Relaxed structures: ZnCo2O4

In ZnCo2O4, one Co atom in 8 was replaced by Ni, Cd or Ir. All runs used one cell of 28 atoms, in which the atoms and the lattice relaxed.

ZnCo2O4 (I41/amd), relaxed in PBEsol (VASP):
{"group": "I4_1/amd", "origin": 2, "cell": {"a": 5.688, "c": 8.043}, "sites": [["Co", "8c", 0, 0, 0], ["O", "16h", 0, 0.0296, 0.7648], ["Zn", "4b", 0, 0.25, 0.375]]}

Ni substituting for Co in ZnCo2O4 (I41/amd), 1 in 8, spin-polarized, relaxed in PBEsol (VASP):
{"group": "P2/m", "cell": {"a": 5.691, "b": 5.693, "c": 8.079, "beta": 90.15}, "sites": [["Co", "1a", 0, 0, 0], ["Co", "1d", 0.5, 0, 0], ["Co", "1h", 0.5, 0.5, 0.5], ["Co", "4o", 0.2523, 0.2498, 0.2487], ["Ni", "1f", 0, 0.5, 0.5], ["O", "2m", 0.0308, 0, 0.2347], ["O", "2m", 0.4725, 0, 0.2343], ["O", "2n", 0.0343, 0.5, 0.2566], ["O", "2n", 0.4735, 0.5, 0.2648], ["O", "4o", 0.2509, 0.2196, 0.0151], ["O", "4o", 0.2545, 0.2765, 0.4823], ["Zn", "2m", 0.2494, 0, 0.6243], ["Zn", "2n", 0.2481, 0.5, 0.877]]}

Cd substituting for Co in ZnCo2O4 (I41/amd), 1 in 8, spin-polarized, relaxed in PBEsol (VASP):
{"group": "P2/m", "cell": {"a": 5.818, "b": 5.742, "c": 8.144, "beta": 91.35}, "sites": [["Cd", "1e", 0.5, 0.5, 0], ["Co", "1b", 0, 0.5, 0], ["Co", "1c", 0, 0, 0.5], ["Co", "1g", 0.5, 0, 0.5], ["Co", "4o", 0.2369, 0.2476, 0.2577], ["O", "2m", 0.0222, 0, 0.2702], ["O", "2m", 0.4612, 0, 0.2662], ["O", "2n", 0.0165, 0.5, 0.2382], ["O", "2n", 0.4433, 0.5, 0.2726], ["O", "4o", 0.2148, 0.258, 0.0283], ["O", "4o", 0.2468, 0.2143, 0.4891], ["Zn", "2m", 0.2498, 0, 0.8759], ["Zn", "2n", 0.2576, 0.5, 0.6191]]}

Ir substituting for Co in ZnCo2O4 (I41/amd), 1 in 8, relaxed in PBEsol (VASP):
{"group": "P2/m", "cell": {"a": 5.779, "b": 5.704, "c": 8.117, "beta": 91.15}, "sites": [["Co", "1b", 0, 0.5, 0], ["Co", "1c", 0, 0, 0.5], ["Co", "1g", 0.5, 0, 0.5], ["Co", "4o", 0.2406, 0.2479, 0.2553], ["Ir", "1e", 0.5, 0.5, 0], ["O", "2m", 0.0239, 0, 0.2679], ["O", "2m", 0.4641, 0, 0.2661], ["O", "2n", 0.0223, 0.5, 0.2369], ["O", "2n", 0.4572, 0.5, 0.2477], ["O", "4o", 0.2355, 0.2703, 0.0212], ["O", "4o", 0.2489, 0.2179, 0.4878], ["Zn", "2m", 0.2561, 0, 0.8711], ["Zn", "2n", 0.2504, 0.5, 0.6238]]}
